Relaxed structures: P4/nmm Bi2OS2(001) on Fm-3m RbBr(100)

8 cells of Bi2OS2(001) on 5 of RbBr(100), with [1-10] along [01-3]; the film is strained by −3.0% and −3.0% in the plane and +3.0% along its normal. The learned potential PET-MAD placed the film on the substrate, for up to three pairs of terminations. DFT then relaxed up to 6 Å on each side of the interface, with the rest of the substrate held and the rest of the film rigid, and the same atoms of each slab alone.

The interface (64 Bi, 30 Br, 32 O, 30 Rb and 64 S atoms), relaxed in r2SCAN+rVV10:
220
Lattice="4.8483 9.6966 0 -9.6966 4.8483 0 0 0 60.48" pbc="T T F"
Rb -2.424 2.425 7.12
Br -4.849 4.847 7.119
Br -0.001 4.847 7.119
Rb -7.272 7.273 7.12
Rb -2.424 7.273 7.12
Rb 2.424 7.273 7.12
Br -4.85 9.696 7.119
Br -0.001 9.696 7.119
Br 4.847 9.696 7.119
Rb -2.424 12.121 7.12
Br -2.429 2.424 10.542
Rb -9.685 4.857 10.534
Rb -4.837 4.857 10.534
Rb 0.011 4.857 10.534
Br -7.277 7.273 10.542
Br -2.429 7.273 10.542
Br 2.419 7.273 10.542
Rb -4.837 9.705 10.534
Rb 0.011 9.705 10.534
Br -2.429 12.121 10.542
Br 0 0 13.973
Rb -2.424 2.424 13.973
Br -4.848 4.848 13.973
Br 0 4.848 13.973
Rb -7.272 7.272 13.973
Rb -2.424 7.272 13.973
Rb 2.424 7.272 13.973
Br -4.848 9.697 13.973
Br 0 9.697 13.973
Rb -2.424 12.121 13.973
Rb 0 0 17.402
Br -2.424 2.424 17.402
Rb -4.848 4.848 17.402
Rb 0 4.848 17.402
Br -7.272 7.272 17.402
Br -2.424 7.272 17.402
Br 2.424 7.272 17.402
Rb -4.848 9.697 17.402
Rb 0 9.697 17.402
Br -2.424 12.121 17.402
Rb -2.423 2.412 20.832
Br 0.005 4.845 20.788
Rb -7.26 7.268 20.847
Rb -2.429 7.271 20.836
Rb 2.429 7.278 20.85
Rb -2.421 12.122 20.806
Br -4.838 4.843 20.862
Br -9.691 4.852 20.864
Br -4.851 9.7 20.855
Br -0.002 9.687 20.853
Rb 0.003 4.833 24.135
Br -2.423 12.131 24.185
Br -2.359 2.38 24.274
Rb -4.807 4.824 24.276
Rb -9.67 4.866 24.282
Br -2.431 7.21 24.291
Br -7.229 7.339 24.311
Br 2.36 7.28 24.325
Rb -4.854 9.721 24.262
Rb -0.023 9.669 24.257
S 0.123 4.787 27.558
S -8.438 5.939 27.645
S -4.73 7.197 27.604
S -0.995 8.467 27.623
S 2.568 9.631 27.601
S -5.878 10.755 27.62
S -3.555 3.653 27.651
S -2.286 12.041 27.949
Bi -1.125 2.372 28.038
Bi -2.287 6.037 28.034
Bi 1.385 7.193 28.014
Bi -7.163 8.373 28.022
Bi -3.476 9.601 28.141
Bi -4.734 13.224 28.146
Bi -5.968 4.794 28.159
Bi 0.156 10.869 28.152
S -1.097 2.359 30.55
S -2.292 6.004 30.548
S 1.355 7.197 30.536
S -7.149 8.4 30.54
S -5.932 4.798 30.641
S -3.508 9.601 30.626
S 0.153 10.836 30.636
S -4.739 13.259 30.631
Bi -3.506 3.564 31.99
Bi 0.13 4.776 31.99
Bi -8.355 5.988 31.99
Bi -4.718 7.2 31.99
Bi -1.082 8.412 31.99
Bi 2.554 9.624 31.99
Bi -5.931 10.836 31.99
Bi -2.294 12.048 31.99
O -0.477 0.533 33.285
O -2.901 1.746 33.284
O -5.325 2.958 33.285
O 0.735 2.958 33.284
O -7.75 4.17 33.284
O -1.689 4.17 33.285
O -4.113 5.382 33.284
O 1.947 5.382 33.285
O -6.537 6.594 33.285
O -0.477 6.594 33.284
O -2.901 7.806 33.285
O 3.159 7.806 33.284
O -5.325 9.018 33.284
O 0.735 9.018 33.285
O -1.689 10.23 33.284
O -4.113 11.442 33.285
Bi -1.081 2.352 34.58
Bi -5.929 4.776 34.58
Bi -2.293 5.988 34.58
Bi 1.343 7.2 34.58
Bi -7.141 8.412 34.58
Bi -3.505 9.624 34.58
Bi 0.131 10.837 34.58
Bi -4.717 13.261 34.58
S -3.508 3.561 35.996
S 0.128 4.773 35.996
S -8.356 5.985 35.996
S -4.72 7.197 35.996
S -1.084 8.409 35.996
S 2.553 9.621 35.996
S -5.932 10.833 35.996
S -2.296 12.045 35.996
Bi -3.506 3.562 38.513
Bi 0.13 4.774 38.513
Bi -8.354 5.986 38.513
Bi -4.718 7.198 38.513
Bi -1.082 8.41 38.513
Bi 2.554 9.622 38.513
Bi -5.93 10.834 38.513
Bi -2.294 12.046 38.513
S -1.079 2.35 39.013
S -5.928 4.774 39.013
S -2.291 5.986 39.013
S 1.345 7.198 39.013
S -7.14 8.41 39.013
S -3.503 9.623 39.013
S 0.133 10.835 39.013
S -4.715 13.259 39.013
S -3.503 3.562 41.886
S 0.133 4.774 41.886
S -8.351 5.986 41.886
S -4.715 7.198 41.886
S -1.079 8.41 41.886
S 2.557 9.622 41.886
S -5.927 10.834 41.886
S -2.291 12.046 41.886
Bi -1.081 2.348 42.388
Bi -5.929 4.772 42.388
Bi -2.293 5.985 42.388
Bi 1.343 7.197 42.388
Bi -7.141 8.409 42.388
Bi -3.505 9.621 42.388
Bi 0.131 10.833 42.388
Bi -4.717 13.257 42.388
S -1.082 2.351 44.905
S -5.931 4.776 44.905
S -2.294 5.988 44.905
S 1.342 7.2 44.905
S -7.143 8.412 44.905
S -3.506 9.624 44.905
S 0.13 10.836 44.905
S -4.719 13.26 44.905
Bi -3.506 3.564 46.322
Bi 0.13 4.776 46.322
Bi -8.355 5.988 46.322
Bi -4.718 7.2 46.322
Bi -1.082 8.412 46.322
Bi 2.554 9.624 46.322
Bi -5.931 10.836 46.322
Bi -2.294 12.048 46.322
O -0.477 0.533 47.617
O -2.901 1.746 47.616
O -5.325 2.958 47.617
O 0.735 2.958 47.616
O -7.75 4.17 47.616
O -1.689 4.17 47.617
O -4.113 5.382 47.616
O 1.947 5.382 47.617
O -6.537 6.594 47.617
O -0.477 6.594 47.616
O -2.901 7.806 47.617
O 3.159 7.806 47.616
O -5.325 9.018 47.616
O 0.735 9.018 47.617
O -1.689 10.23 47.616
O -4.113 11.442 47.617
Bi -1.081 2.352 48.911
Bi -5.929 4.776 48.911
Bi -2.293 5.988 48.911
Bi 1.343 7.2 48.911
Bi -7.141 8.412 48.911
Bi -3.505 9.624 48.911
Bi 0.131 10.837 48.911
Bi -4.717 13.261 48.911
S -3.512 3.558 50.314
S 0.125 4.77 50.314
S -8.36 5.982 50.314
S -4.724 7.194 50.314
S -1.087 8.406 50.314
S 2.549 9.619 50.314
S -5.936 10.831 50.314
S -2.299 12.043 50.314
Bi -3.508 3.573 52.817
Bi 0.129 4.785 52.817
Bi -8.356 5.997 52.817
Bi -4.72 7.209 52.817
Bi -1.084 8.421 52.817
Bi 2.553 9.634 52.817
Bi -5.932 10.846 52.817
Bi -2.296 12.058 52.817
S -1.077 2.363 53.322
S -5.925 4.787 53.322
S -2.289 5.999 53.322
S 1.348 7.211 53.322
S -7.137 8.423 53.322
S -3.501 9.635 53.322
S 0.136 10.847 53.322
S -4.713 13.271 53.322

The strained slab of P4/nmm Bi2OS2(001) alone (64 Bi, 32 O and 64 S atoms), relaxed in r2SCAN+rVV10:
160
Lattice="4.8483 9.6966 0 -9.6966 4.8483 0 0 0 40.32" pbc="T T F"
S -3.503 3.565 7.314
S 0.133 4.777 7.314
S -8.351 5.989 7.314
S -4.715 7.201 7.314
S -1.079 8.413 7.314
S 2.557 9.625 7.314
S -5.927 10.837 7.314
S -2.291 12.049 7.314
Bi -1.082 2.352 7.793
Bi -5.93 4.776 7.793
Bi -2.294 5.988 7.793
Bi 1.342 7.2 7.793
Bi -7.142 8.412 7.793
Bi -3.506 9.624 7.793
Bi 0.13 10.836 7.793
Bi -4.718 13.26 7.793
S -1.083 2.35 10.291
S -5.932 4.774 10.291
S -2.296 5.986 10.291
S 1.341 7.198 10.291
S -7.144 8.41 10.291
S -3.508 9.622 10.291
S 0.129 10.834 10.291
S -4.72 13.258 10.291
Bi -3.507 3.56 11.7
Bi 0.129 4.772 11.7
Bi -8.356 5.984 11.7
Bi -4.72 7.197 11.7
Bi -1.083 8.409 11.7
Bi 2.553 9.621 11.7
Bi -5.932 10.833 11.7
Bi -2.295 12.045 11.7
O -0.478 0.53 12.995
O -2.902 1.742 12.994
O -5.326 2.954 12.995
O 0.734 2.954 12.994
O -7.751 4.166 12.994
O -1.69 4.166 12.995
O -4.114 5.378 12.994
O 1.946 5.378 12.995
O -6.538 6.59 12.995
O -0.478 6.591 12.994
O -2.902 7.802 12.995
O 3.158 7.803 12.994
O -5.326 9.015 12.994
O 0.734 9.015 12.995
O -1.69 10.227 12.994
O -4.114 11.439 12.995
Bi -1.082 2.348 14.289
Bi -5.93 4.772 14.289
Bi -2.294 5.985 14.289
Bi 1.342 7.197 14.289
Bi -7.142 8.409 14.289
Bi -3.506 9.621 14.289
Bi 0.13 10.833 14.289
Bi -4.718 13.257 14.289
S -3.509 3.557 15.706
S 0.127 4.769 15.706
S -8.357 5.981 15.706
S -4.721 7.194 15.706
S -1.085 8.406 15.706
S 2.552 9.618 15.706
S -5.933 10.83 15.706
S -2.297 12.042 15.706
Bi -3.507 3.558 18.223
Bi 0.129 4.77 18.223
Bi -8.355 5.982 18.223
Bi -4.719 7.194 18.223
Bi -1.083 8.406 18.223
Bi 2.553 9.618 18.223
Bi -5.931 10.83 18.223
Bi -2.295 12.043 18.223
S -1.08 2.346 18.723
S -5.929 4.771 18.723
S -2.292 5.983 18.723
S 1.344 7.195 18.723
S -7.141 8.407 18.723
S -3.504 9.619 18.723
S 0.132 10.831 18.723
S -4.716 13.255 18.723
S -3.504 3.558 21.596
S 0.132 4.77 21.596
S -8.352 5.982 21.596
S -4.716 7.194 21.596
S -1.08 8.406 21.596
S 2.556 9.618 21.596
S -5.928 10.83 21.596
S -2.292 12.042 21.596
Bi -1.082 2.345 22.097
Bi -5.93 4.769 22.097
Bi -2.294 5.981 22.097
Bi 1.342 7.193 22.097
Bi -7.142 8.405 22.097
Bi -3.506 9.617 22.097
Bi 0.13 10.829 22.097
Bi -4.718 13.254 22.097
S -1.083 2.348 24.615
S -5.932 4.772 24.615
S -2.295 5.984 24.615
S 1.341 7.196 24.615
S -7.144 8.408 24.615
S -3.507 9.62 24.615
S 0.129 10.832 24.615
S -4.72 13.256 24.615
Bi -3.507 3.56 26.032
Bi 0.129 4.772 26.032
Bi -8.356 5.984 26.032
Bi -4.72 7.197 26.032
Bi -1.083 8.409 26.032
Bi 2.553 9.621 26.032
Bi -5.932 10.833 26.032
Bi -2.295 12.045 26.032
O -0.478 0.53 27.327
O -2.902 1.742 27.326
O -5.326 2.954 27.327
O 0.734 2.954 27.326
O -7.751 4.166 27.326
O -1.69 4.166 27.327
O -4.114 5.378 27.326
O 1.946 5.378 27.327
O -6.538 6.59 27.327
O -0.478 6.591 27.326
O -2.902 7.802 27.327
O 3.158 7.803 27.326
O -5.326 9.015 27.326
O 0.734 9.015 27.327
O -1.69 10.227 27.326
O -4.114 11.439 27.327
Bi -1.082 2.348 28.621
Bi -5.93 4.772 28.621
Bi -2.294 5.985 28.621
Bi 1.342 7.197 28.621
Bi -7.142 8.409 28.621
Bi -3.506 9.621 28.621
Bi 0.13 10.833 28.621
Bi -4.718 13.257 28.621
S -3.513 3.555 30.024
S 0.124 4.767 30.024
S -8.361 5.979 30.024
S -4.725 7.191 30.024
S -1.088 8.403 30.024
S 2.548 9.615 30.024
S -5.937 10.827 30.024
S -2.3 12.039 30.024
Bi -3.509 3.57 32.527
Bi 0.128 4.782 32.527
Bi -8.357 5.994 32.527
Bi -4.721 7.206 32.527
Bi -1.085 8.418 32.527
Bi 2.552 9.63 32.527
Bi -5.933 10.842 32.527
Bi -2.297 12.054 32.527
S -1.078 2.359 33.032
S -5.926 4.783 33.032
S -2.29 5.995 33.032
S 1.347 7.208 33.032
S -7.138 8.42 33.032
S -3.502 9.632 33.032
S 0.135 10.844 33.032
S -4.714 13.268 33.032
